Relaxed structures: OsRh on amorphous HfSiO4

The learned potential PET-MAD made the oxide and the electrode by melting and quenching. DFT then relaxed the atoms toward forces of 0.1 eV/Å.

A periodic stack of oxide and electrode (Hf19O76Os44Rh43Si19), relaxed in r2SCAN:
201
Lattice="10.5 0 0 0 10.5 0 0 0 27.6527" pbc="T T T"
O 4.662 1.853 0.119
O 9.351 6.87 0.089
O 3.006 10.292 0.09
Hf 7.515 5.236 0.303
O 0.646 9.068 0.359
O 3.633 7.539 0.482
O 9.309 2.029 0.634
O 6.142 3.926 0.779
Si 4.902 2.998 1.224
O 3.436 3.825 1.348
O 8.581 9.742 1.403
Hf 0.057 5.928 1.669
O 6.768 6.543 1.742
O 2.155 5.837 1.898
Hf 7.008 8.5 1.906
Si 3.856 8.134 2.037
Si 0.935 9.138 1.965
O 5.173 9.096 1.985
O 8.846 4.97 2.103
Hf 9.11 1.029 2.271
O 0.79 3.799 2.434
O 2.462 8.882 2.378
Si 2.331 4.316 2.498
O 10.481 7.904 2.485
O 0.454 0.06 2.632
O 5.2 2.481 2.711
O 4.199 6.892 2.99
O 7.333 1.06 3.179
O 7.916 7.803 3.646
Hf 7.137 5.678 3.708
O 0.282 5.867 3.748
Si 6.412 2.265 3.802
O 7.408 3.597 3.815
O 9.877 1.957 3.951
O 2.95 4.156 3.959
Hf 9.811 4.055 4.057
Hf 9.764 7.448 4.509
Hf 0.846 0.729 4.765
O 3.856 8.781 4.781
O 0.544 9.178 4.848
O 8.698 5.613 4.928
O 5.74 5.799 4.983
Hf 4.045 6.772 4.987
O 5.696 2.032 5.229
O 2.656 1.237 5.26
O 0.742 3.733 5.437
Si 2.237 4.368 5.46
O 2.334 5.967 5.65
Si 3.687 9.117 6.344
O 3.302 3.652 6.437
Hf 4.153 1.791 6.468
O 9.833 7.932 6.467
O 0.196 0.32 6.603
Si 0.512 9.164 6.644
O 2.148 9.073 6.836
O 4.325 7.682 6.888
O 4.538 10.354 6.897
Rh 10.095 3.568 8.366
Rh 3.72 4.422 8.436
Rh 1.047 1.289 8.644
Rh 10.172 8.173 8.64
Os 1.5 5.958 8.682
Rh 7.847 6.882 8.782
Os 3.607 7.418 8.756
Rh 4.834 10.059 9.149
Rh 7.431 4.316 9.501
Os 8.926 1.426 9.561
Rh 6.374 1.764 9.591
Os 9.769 5.746 9.646
Os 3.504 1.933 9.678
Os 5.506 6.092 9.724
Os 1.69 3.696 9.913
Os 10.41 10.053 10.187
Os 2.595 10.03 10.427
Rh 1.527 7.758 10.481
Os 5.066 3.73 10.629
Os 3.13 5.65 10.623
Rh 9.733 3.427 10.813
Os 7.305 10.219 10.881
Os 7.036 7.629 11.003
Rh 4.469 8.208 11.003
Os 1.255 1.557 11.172
Os 4.847 0.615 11.509
Rh 9.499 7.93 11.501
Os 7.256 2.935 11.785
Os 8.151 5.325 11.835
Rh 0.416 5.609 11.991
Rh 9.207 1.077 12.095
Rh 5.485 5.99 12.248
Os 2.764 3.935 12.493
Rh 0.829 9.64 12.619
Rh 2.642 7.002 12.928
Os 3.411 9.504 12.942
Rh 6.059 8.997 12.999
Os 4.907 2.783 13.086
Rh 0.477 3.055 13.176
Rh 6.819 0.896 13.273
Os 2.611 1.345 13.304
Rh 8.671 9.512 13.542
Os 7.697 7.017 13.69
Os 6.73 4.535 13.925
Os 10.401 7.381 13.873
Os 8.543 2.588 14.12
Os 9.349 5.008 14.166
Rh 4.174 5.375 14.424
Os 0.03 0.787 14.455
Os 1.423 5.227 14.467
Os 4.462 8.04 14.732
Rh 4.721 0.316 14.779
Os 1.871 8.774 14.935
Rh 2.968 3.148 15.066
Rh 6.107 2.442 15.425
Rh 7.052 8.796 15.594
Os 8.164 0.709 15.778
Rh 0.161 3.131 15.796
Rh 2.232 0.739 15.897
Os 6.207 6.286 15.863
Rh 9.789 9.069 15.876
Os 8.75 6.704 15.983
Rh 7.93 4.201 16.208
Os 0.913 6.875 16.479
Os 3.592 6.711 16.732
Os 4.591 4.324 16.767
Os 3.798 9.336 16.778
Os 1.918 4.625 16.948
Os 10.432 0.81 17.029
Os 6.064 0.14 17.124
Os 4.26 1.829 17.143
Os 1.358 9.215 17.425
Rh 9.865 5.057 17.824
Os 8.633 2.373 17.888
Rh 5.761 8.228 17.929
Rh 7.344 6.202 18.133
Rh 8.407 10.077 18.075
Os 0.683 2.903 18.289
Rh 9.789 7.707 18.266
Rh 6.346 3.697 18.35
Rh 2.168 0.94 18.561
Rh 3.21 3.438 18.847
Rh 4.502 5.792 18.894
Rh 1.562 6.213 18.884
Rh 3.2 8.157 18.94
Rh 4.455 10.493 19.082
Rh 6.729 1.359 19.185
O 7.96 6.684 20.248
O 9.601 8.856 20.42
Hf 6.622 5.251 20.806
O 4.65 5.447 20.984
O 1.413 0.672 21.195
Si 8.829 7.653 21.204
O 7.205 3.459 21.399
Hf 10.098 0.008 21.487
O 3.136 2.705 21.723
O 9.019 1.568 21.851
O 1.509 5.346 22.008
Hf 3.298 4.63 22.138
O 9.888 6.792 22.056
Si 2.542 1.278 22.197
O 9.64 4.121 22.168
Si 8.465 3.015 22.296
O 7.888 8.457 22.265
O 3.734 0.213 22.417
Si 0.009 5.415 22.594
O 6.875 6.099 22.644
O 5.388 8.373 22.974
Si 6.798 7.613 23.149
O 10.276 9.765 23.283
O 1.798 1.414 23.657
O 4.378 5.29 23.702
O 6.358 0.804 23.8
Hf 4.883 10.055 23.813
O 7.955 2.933 23.865
O 0.064 5.48 24.212
O 2.723 3.661 24.378
Si 6.7 2.167 24.599
O 7.206 7.837 24.738
O 5.347 3.057 24.755
Si 0.111 9.501 24.822
Si 1.775 2.429 24.905
Si 4.222 4.221 24.877
O 1.697 9.452 25.111
O 0.26 2.775 25.243
O 10.01 8.063 25.469
O 4.159 0.211 25.591
O 4.848 8.271 25.758
O 9.754 10.468 25.895
Hf 10.459 6.087 26.023
O 7.339 1.877 26.054
Si 6.341 7.707 26.105
O 1.944 6.925 26.231
O 2.447 2.001 26.322
Hf 9.18 2.485 26.382
O 4.042 4.714 26.387
Hf 2.99 8.777 26.462
O 8.891 4.474 26.616
O 6.435 6.194 26.631
Si 3.597 1.021 26.892
Hf 9.267 8.974 27.236
O 7.146 8.576 27.296
O 0.895 5.074 27.535
Hf 2.841 5.71 27.562

A periodic stack of oxide and electrode (Hf19O76Os44Rh43Si19), relaxed in r2SCAN:
201
Lattice="10.5 0 0 0 10.5 0 0 0 26.5962" pbc="T T T"
O 6.721 5.547 0.041
Si 5.855 6.936 0.038
O 4.712 3.92 0.176
Si 6.352 3.976 0.196
O 2.848 8.52 0.218
Si 3.112 4.232 0.346
Si 2.372 10.072 0.317
O 2.628 5.792 0.521
O 6.761 8.168 0.514
O 6.046 0.437 0.816
O 9.904 6.639 0.946
Si 9.94 10.464 1
O 4.738 6.925 1.245
Si 3.146 7.2 1.176
O 3.348 0.52 1.255
O 1.054 10.156 1.321
O 7.114 3.402 1.489
O 9.042 9.299 1.597
O 10.244 3.927 1.677
O 2.725 3.518 1.771
Si 4.844 0.616 1.919
O 9.946 1.317 1.914
Hf 7.141 9.306 2.082
Hf 8.738 2.943 2.493
Hf 10.364 5.655 2.561
O 2.402 7.463 2.57
O 5.048 9.762 2.844
O 7.65 0.628 2.943
O 4.9 1.871 2.908
Hf 1.186 1.217 3.093
Si 2.739 3.94 3.33
O 8.782 4.825 3.587
O 1.67 5.111 3.592
O 7.078 8.419 3.905
O 4.167 4.326 4.017
O 10.321 2.358 4.131
O 2.528 2.482 4.059
O 0.075 7.089 4.166
O 7.631 2.692 4.28
O 4.495 7.251 4.428
O 1.17 10.395 4.376
Si 7.531 1.064 4.476
Hf 2.244 7.136 4.578
Hf 4.654 2.268 4.85
Hf 4.827 9.312 4.863
O 6.088 0.711 5.095
O 8.794 0.642 5.406
Si 7.273 7.839 5.409
O 2.934 8.818 5.375
Hf 8.046 4.412 5.469
Hf 4.87 5.585 5.516
O 6.897 6.239 5.464
O 3.726 0.597 5.582
Si 9.865 1.874 5.634
Si 10.017 7.06 5.711
O 5.93 3.75 5.763
O 2.934 5.925 6.044
O 8.772 8.105 5.963
O 9.507 5.62 6.129
O 6.165 8.666 6.258
O 0.687 1.405 6.446
O 0.866 7.615 6.42
Hf 1.98 10.297 6.365
O 9.123 3.041 6.452
Rh 4.798 3.698 7.616
Os 3.407 6.15 8.021
Rh 4.16 0.554 8.172
Os 1.769 1.895 8.368
Rh 9.809 1.414 8.488
Os 1.124 7.512 8.527
Rh 8.973 8.121 8.542
Rh 5.836 8.818 8.467
Rh 6.781 6.425 8.852
Os 3.299 8.564 8.896
Rh 6.806 0.923 9.121
Rh 7.197 3.779 9.224
Os 2.641 3.961 9.155
Os 0.911 9.966 9.202
Rh 0.026 3.971 9.495
Os 4.881 5.023 9.827
Os 4.769 2.479 9.893
Os 9.081 5.937 9.97
Os 8.914 10.164 10.067
Os 4.971 10.161 10.441
Os 2.739 0.932 10.451
Rh 2.644 6.459 10.462
Os 8.811 2.186 10.635
Os 10.425 8.053 10.746
Os 4.986 7.635 10.751
Rh 7.467 8.253 10.826
Os 6.981 5.564 11.27
Rh 2.373 8.999 11.406
Rh 0.419 0.379 11.576
Os 2.99 3.379 11.648
Os 7.051 0.455 11.73
Os 6.584 3.052 11.673
Rh 0.575 5.572 11.666
Os 0.465 2.958 11.875
Rh 4.465 5.408 12.335
Os 4.676 1.474 12.369
Rh 8.952 6.829 12.497
Os 8.947 4.285 12.635
Rh 8.994 9.492 12.676
Rh 4.643 9.383 12.863
Os 2.178 1.44 13.147
Rh 9.081 1.64 13.146
Rh 6.399 7.297 13.148
Os 3.191 7.347 13.279
Os 0.687 8.011 13.351
Os 6.437 4.599 13.706
Rh 2.169 4.821 13.66
Os 6.624 2.005 14.138
Rh 6.885 9.753 14.108
Os 4.18 3.128 14.347
Rh 0.214 10.491 14.386
Rh 0.456 3.032 14.525
Os 10.206 5.768 14.531
Rh 8.856 8.053 14.847
Rh 2.538 9.385 14.792
Os 4.666 0.585 15.055
Rh 8.449 3.765 15.137
Os 4.271 5.622 15.081
Rh 4.958 8.25 15.28
Os 1.906 6.767 15.359
Os 8.566 1.014 15.566
Os 2.24 1.492 15.604
Rh 6.857 6.366 15.656
Os 2.456 4.048 16.136
Os 6.042 3.894 16.249
Os 7.325 9.345 16.61
Os 9.927 9.575 16.72
Os 9.125 6.212 16.754
Rh 6.422 1.24 16.923
Os 4.179 2.356 16.93
Rh 0.053 4.314 16.949
Rh 0.144 1.606 17.003
Os 3.261 7.596 17.243
Os 4.505 9.816 17.311
Rh 1.957 10.132 17.374
Rh 0.664 7.666 17.52
Rh 8.25 2.957 17.575
Os 5.754 7.649 17.707
Rh 4.501 5.366 17.758
Rh 7.102 5.422 18.14
Rh 1.944 5.571 18.103
Os 8.534 0.442 18.199
Rh 8.485 7.989 18.38
Rh 2.31 2.963 18.506
Rh 5.795 3.116 18.763
Rh 4.106 0.973 19.014
Rh 6.355 9.803 19.068
Hf 10.302 2.723 19.512
O 9.551 4.447 19.999
O 9.378 0.997 20.109
O 9.011 7.069 20.28
O 6.956 5.322 20.375
O 1.501 2.653 20.595
Si 8.539 5.48 20.63
O 5.857 2.771 21.017
O 7.143 0.483 21.279
Si 8.651 1.095 21.59
O 3.59 3.857 21.711
Hf 5.357 4.741 21.652
Si 5.946 1.428 21.92
Si 9.409 7.304 21.871
O 4.571 0.588 22.043
O 8.631 2.675 21.997
Si 2.189 3.165 22.006
O 0.477 7.465 22.08
O 8.899 5.752 22.229
O 8.499 8.429 22.534
O 4.511 6.305 22.63
O 9.436 0.313 22.723
O 1.179 4.229 22.701
O 2.312 1.949 23.104
O 1.442 9.892 23.15
O 6.553 4.533 23.16
O 6.021 8.373 23.206
O 6.556 1.793 23.428
Hf 3.258 0.231 23.526
Si 4.774 7.473 23.685
Hf 1.435 7.917 23.707
O 3.454 8.46 23.71
Hf 8.047 3.5 23.781
Si 7.506 8.535 23.824
Hf 0.034 0.378 24.347
O 10.078 2.387 24.404
Hf 0.704 4.068 24.564
O 7.491 9.944 24.619
O 0.934 6.189 24.754
O 7.919 7.337 24.809
O 9.264 4.81 24.898
O 10.46 8.57 24.875
O 4.6 0.461 24.977
O 5.036 7.017 25.234
Hf 6.394 0.894 25.315
O 1.972 0.202 25.494
O 6.939 2.981 25.598
Hf 9.633 6.754 25.608
O 2.235 3.623 25.759
O 9.579 0.363 26.117

A periodic stack of oxide and electrode (Hf19O76Os44Rh43Si19), relaxed in r2SCAN:
201
Lattice="10.5 0 0 0 10.5 0 0 0 26.8487" pbc="T T T"
Si 2.205 7.71 -0.002
Hf 5.954 3.518 0.067
O 6.216 6.963 0.088
O 4.413 0.214 0.174
O 9.381 8.665 0.215
O 9.621 1.09 0.488
O 6.733 9.503 0.491
O 2.18 9.112 0.823
Si 5.874 0.336 0.868
O 4.51 5.05 0.86
Hf 2.753 0.708 1.255
O 9.546 6.418 1.334
Si 6.262 8.103 1.266
O 2.422 6.689 1.367
O 3.401 2.542 1.512
O 0.786 4.108 1.485
Hf 2.661 4.434 1.716
O 4.768 8.266 1.81
O 6.563 3.843 1.854
Si 9.889 1.193 2.101
O 7.404 7.859 2.344
O 5.916 0.652 2.422
O 1.024 0.985 2.484
Hf 9.613 4.589 2.533
Hf 9.255 8.39 2.578
O 9.18 10.335 2.641
O 9.377 2.588 2.681
Hf 2.942 8.117 2.741
O 3.265 10.197 3.065
Si 6.457 4.469 3.364
O 5.623 5.897 3.375
O 0.956 8.486 3.355
O 2.774 4.544 3.652
O 7.979 4.867 3.748
O 0.09 5.598 3.892
Hf 5.351 10.478 4.221
O 5.758 3.335 4.263
O 3.615 7.214 4.339
Hf 1.992 0.77 4.434
O 5.706 8.58 4.444
Si 5.237 7.006 4.529
O 9.273 8.38 4.575
O 1.529 2.577 4.854
Si 0.339 8.605 4.905
O 3.857 1.069 5.079
Si 2.386 3.935 5.088
Si 0.264 5.879 5.472
O 0.862 10.023 5.507
O 6.346 0.784 5.696
O 0.866 7.364 5.782
O 5.908 6.406 5.871
O 3.697 3.732 6.002
O 1.395 4.852 6.016
Hf 5.396 2.573 6.073
O 9.397 5.698 6.28
O 7.091 3.6 6.547
Hf 7.459 5.51 6.682
Rh 6.058 0.487 7.909
Rh 8.619 0.374 7.962
Rh 0.828 0.062 8.102
Rh 3.437 3.406 8.073
Rh 8.163 8.327 8.05
Rh 3.413 0.705 8.19
Rh 0.849 4.263 8.345
Rh 3.264 8.745 8.315
Rh 7.37 2.896 8.497
Rh 10.057 6.484 8.536
Rh 3.07 6.079 8.813
Rh 5.466 7.502 8.875
Rh 5.504 4.717 9.037
Os 9.826 2.213 9.114
Os 7.618 6.144 9.303
Os 1.785 2.117 9.417
Os 1.286 7.903 9.712
Os 5.121 2.181 9.815
Os 9.747 9.413 9.782
Os 4.993 10.051 10.016
Os 9.423 4.478 10.117
Os 7.377 0.791 10.167
Os 3.38 4.062 10.523
Rh 7.335 8.458 10.467
Rh 1.725 10.252 10.507
Os 1.293 5.505 10.642
Os 3.692 7.931 10.654
Os 7.127 3.266 11.032
Rh 9.709 7.194 11.129
Os 9.981 1.132 11.24
Rh 5.146 5.989 11.21
Os 3.28 1.537 11.355
Rh 1.103 3.126 11.81
Rh 7.636 5.701 11.796
Os 8.833 9.557 12.205
Os 4.985 3.437 12.323
Os 1.816 7.409 12.284
Os 6.247 9.957 12.296
Os 3.551 9.738 12.488
Os 9.09 3.645 12.559
Os 7.868 1.424 12.773
Os 3.003 5.107 12.967
Rh 1.052 10.085 13.039
Rh 0.436 5.32 13.24
Rh 4.246 7.347 13.292
Rh 7.039 7.792 13.418
Rh 4.984 1.28 13.684
Os 2.583 2.211 13.71
Rh 6.005 5.391 13.746
Os 9.994 7.862 13.655
Rh 10.326 1.749 13.769
Os 8.548 5.75 14.184
Rh 7.655 10.05 14.623
Rh 7.065 3.196 14.655
Rh 1.954 8.207 14.715
Os 5.215 9.318 14.663
Rh 4.347 3.691 14.895
Os 2.904 0.011 14.954
Os 1.779 4.144 15.118
Os 10.156 9.974 15.198
Os 9.707 3.768 15.357
Rh 3.302 6.168 15.592
Os 0.342 6.363 15.708
Os 5.821 6.988 15.758
Os 8.713 1.49 15.896
Os 8.523 7.795 15.865
Os 1.177 1.663 15.962
Os 6.055 1.05 16.057
Os 7.689 5.186 16.487
Os 3.672 1.83 16.735
Os 3.991 8.573 16.774
Os 6.497 9.175 16.879
Rh 6 3.422 17.119
Os 0.359 8.568 17.191
Rh 3.189 4.188 17.325
Os 0.596 4.377 17.392
Rh 2.201 10.315 17.536
Os 10.147 0.493 17.704
Rh 8.801 3.25 17.765
Rh 4.583 6.264 17.846
Rh 1.857 6.606 17.765
Rh 9.605 6.434 17.92
Rh 7.547 0.905 18.122
Rh 6.942 6.925 18.119
Rh 4.835 0.121 18.152
Rh 8.652 8.997 18.304
Rh 1.388 2.28 18.398
O 4.435 0.895 20.194
O 5.075 3.573 20.176
O 2.403 2.688 20.261
Si 3.995 2.427 20.431
O 3.466 9.042 20.495
O 7.735 3.051 21.2
O 2.223 6.604 21.328
Si 3.417 7.7 21.327
O 4.881 6.976 21.402
O 10.315 2.329 21.942
Hf 6.061 3.614 21.911
Hf 4.015 10.389 21.957
Hf 1.663 2.4 22.113
O 4.029 2.315 22.161
O 8.382 0.017 22.318
O 2.008 0.422 22.543
O 5.87 9.847 22.523
Hf 8.548 1.952 22.609
O 6.889 5.599 22.56
Si 1.607 5.899 22.663
O 1.956 4.323 22.756
O 0.058 6.254 22.829
Si 5.438 6.319 22.771
O 3.253 8.458 22.832
O 4.621 4.892 22.886
O 7.881 7.979 23.083
Si 7.376 9.504 23.063
O 6.453 2.177 23.323
Hf 8.725 6.196 23.532
O 8.758 4.097 23.786
O 2.562 6.298 23.973
O 5.053 7.283 24.033
O 3.994 0.211 24.134
O 1.934 2.381 24.286
Si 3.439 7.671 24.325
Hf 3.566 4.013 24.386
Hf 1.913 0.136 24.561
Hf 5.672 0.975 24.728
O 7.266 10.035 24.667
O 8.721 1.759 24.763
O 0.021 10.163 24.824
Si 8.887 3.321 25.216
O 2.476 8.74 25.16
O 4.67 2.633 25.316
O 5.195 5.035 25.413
O 8.957 6.522 25.44
Si 1.381 2.864 25.816
O 10.402 3.448 25.781
Hf 8.97 10.395 25.953
O 2.418 4.083 26.093
O 3.645 7.083 26.082
O 7.763 3.854 26.221
O 0.836 7.084 26.252
O 1.702 1.353 26.41
Si 4.897 6.124 26.58
O 6.542 1.468 26.709
Si 9.78 7.101 26.71

A periodic stack of oxide and electrode (Hf19O76Os44Rh43Si19), relaxed in r2SCAN:
201
Lattice="10.5 0 0 0 10.5 0 0 0 27.0944" pbc="T T T"
O 9.553 3.773 0.013
Hf 1.975 9.438 0.099
O 4.059 10.16 0.183
Si 9.091 9.197 0.255
O 2.108 3.295 0.37
O 8.76 0.274 0.578
Hf 7.78 4.404 0.604
O 5.905 8.039 0.666
O 1.526 0.545 1.061
O 4.491 2.015 1.118
Hf 0.431 4.596 1.082
O 2.992 8.019 1.291
O 8.818 8.28 1.532
O 7.447 2.485 1.651
Si 7.895 0.912 1.771
Hf 2.424 2.038 1.907
O 5.944 4.634 1.927
O 9.082 5.319 1.912
Hf 5.056 9.3 1.9
O 6.474 0.215 2.185
O 0.926 6.453 2.268
O 0.727 3.125 2.592
Si 2.216 7.403 2.583
Hf 5.593 2.696 2.81
O 3.578 10.4 2.817
Hf 9.403 7.005 2.962
O 8.877 0.797 3.107
O 1.474 8.784 3.209
O 3.638 3.129 3.282
Hf 5.649 5.965 3.448
O 3.362 6.747 3.562
O 5.464 8.231 3.568
O 7.445 6.701 3.651
Si 2.357 10.05 3.819
O 1.795 1.101 3.926
O 8.912 8.764 4.165
O 6.307 4.094 4.329
Hf 0.009 2.316 4.374
O 5.305 1.654 4.548
Si 8.874 10.351 4.468
O 9.884 6.141 4.706
O 8.748 3.091 4.759
Hf 7.036 8.196 5.148
Hf 3.405 2.426 5.243
O 2.838 9.503 5.238
O 7.431 10.329 5.235
O 10.057 0.553 5.277
O 5.492 6.514 5.444
Si 7.42 3.678 5.482
Hf 3.826 7.765 5.499
O 1.337 3.083 5.659
O 3.679 4.114 6.146
Si 9.183 6.006 6.134
O 2.249 6.617 6.088
O 5.446 9.109 6.105
O 7.884 5.028 6.227
Hf 5.909 0.73 6.426
O 6.788 2.621 6.55
O 8.453 7.456 6.528
O 3.966 1.125 6.675
Hf 1.839 4.809 6.818
O 10.345 5.374 7.076
Rh 4.842 5.722 7.395
Rh 3.113 9.865 7.759
Os 2.849 7.25 8.044
Rh 1.336 1.182 8.211
Rh 5.587 8.448 8.177
Rh 9.204 1.489 8.582
Os 8.395 8.235 8.551
Os 0.503 9.267 8.567
Rh 6.815 2.711 8.811
Rh 0.297 6.646 8.765
Os 6.986 0.016 9.061
Rh 6.856 5.939 9.1
Rh 2.383 4.931 9.431
Rh 9.014 4.3 9.515
Rh 4.883 4.252 9.561
Os 4.487 6.753 9.838
Rh 0.592 2.893 9.904
Os 4.558 10.468 9.868
Os 2.656 8.664 10.002
Os 3.046 2.151 10.078
Os 9.218 10.03 10.23
Os 8.837 6.669 10.521
Rh 6.698 8.138 10.535
Os 1.199 0.267 10.581
Os 7.956 1.827 10.85
Os 0.36 8.148 10.877
Os 0.454 5.315 11.04
Os 5.418 2.219 11.107
Os 7.049 4.32 11.113
Os 3.598 4.06 11.831
Os 4.459 8.72 11.826
Rh 6.508 10.417 11.891
Os 9.535 3.447 11.988
Rh 2.622 6.596 11.965
Os 1.598 2.434 12.226
Os 3.571 0.711 12.251
Rh 5.215 6.241 12.28
Os 8.72 8.783 12.402
Rh 9.955 0.81 12.536
Rh 1.957 9.074 12.612
Rh 7.616 6.425 12.676
Os 10.405 6.782 13.134
Rh 5.704 3.678 13.287
Os 1.496 4.679 13.406
Rh 7.921 2.319 13.635
Os 6.31 8.411 13.593
Os 1.632 0.626 14.071
Rh 5.525 1.134 14.05
Os 8.765 4.754 14.067
Rh 3.357 2.709 14.239
Os 3.789 5.341 14.233
Rh 7.914 10.357 14.228
Rh 3.879 9.625 14.342
Rh 0.013 2.791 14.371
Rh 10.38 9.267 14.378
Os 2.021 7.311 14.616
Rh 8.528 7.307 14.973
Os 6.473 5.578 15.051
Os 4.631 7.434 15.404
Os 0.148 5.567 15.521
Os 5.574 3.044 15.845
Os 6.126 9.465 15.917
Rh 9.417 1.193 15.985
Os 8.025 3.291 16.051
Os 2.215 4.228 16.067
Os 1.693 1.706 16.289
Os 2.189 9.409 16.349
Os 4.273 0.74 16.456
Os 0.187 7.839 16.597
Rh 8.613 9.382 16.574
Os 4.542 5.181 16.758
Rh 6.928 1.185 17.015
Rh 8.379 5.521 16.99
Rh 10.402 3.425 17.111
Os 2.633 6.956 17.099
Os 6.362 7.099 17.242
Rh 0.265 10.464 17.648
Rh 3.743 2.87 17.73
Os 4.32 8.781 17.674
Rh 0.555 5.81 18.04
Rh 6.282 3.999 18.149
Rh 2.659 0.458 18.415
Rh 8.938 7.664 18.414
Rh 6.815 9.364 18.46
Rh 1.551 8.482 18.734
Rh 5.142 0.838 18.833
Rh 4.468 6.397 18.926
O 0.708 5.219 20.111
O 3.353 4.4 20.225
Hf 4.844 3.003 20.387
O 7.549 9.824 20.418
O 8.86 6.868 20.504
O 8.883 4.171 20.593
Si 9.73 5.513 20.812
Si 2.067 4.937 21.036
O 5.612 1.117 21.061
O 6.387 3.859 21.207
Si 7.108 0.566 21.417
O 8.125 1.823 21.411
Si 7.882 3.412 21.616
O 2.414 6.372 21.677
Hf 7.907 8.26 21.734
O 1.633 3.827 22.116
O 10.152 5.639 22.347
O 6.284 7.458 22.471
O 2.53 8.782 22.646
O 7.457 10.142 22.767
Si 2.488 7.228 23.049
O 2.238 1.507 23.115
O 4.025 3.432 23.12
O 8.203 3.859 23.14
O 9.285 7.985 23.11
Si 2.421 3.086 23.323
Si 10.063 6.643 23.599
O 3.93 6.796 23.734
Hf 3.052 10.328 23.741
Si 5.551 6.855 23.795
O 6.371 1.872 23.949
O 6.24 5.345 23.968
O 1.142 6.914 23.968
O 4.937 9.956 24.075
Si 7.795 4.778 24.403
Hf 6.617 0.117 24.635
O 9.002 5.859 24.612
Hf 5.209 3.342 24.731
O 1.886 3.647 24.75
O 6.018 7.654 25.119
O 2.188 9.784 25.314
O 4.097 1.808 25.563
O 7.215 3.877 25.646
O 4.047 4.496 25.945
Si 2.46 4.285 26.153
O 7.942 8.821 26.192
O 6.274 0.791 26.523
Si 6.837 7.608 26.532
O 1.503 5.482 26.689
Si 4.725 1.079 26.864
O 7.471 6.19 26.864
O 0.083 8.944 26.86
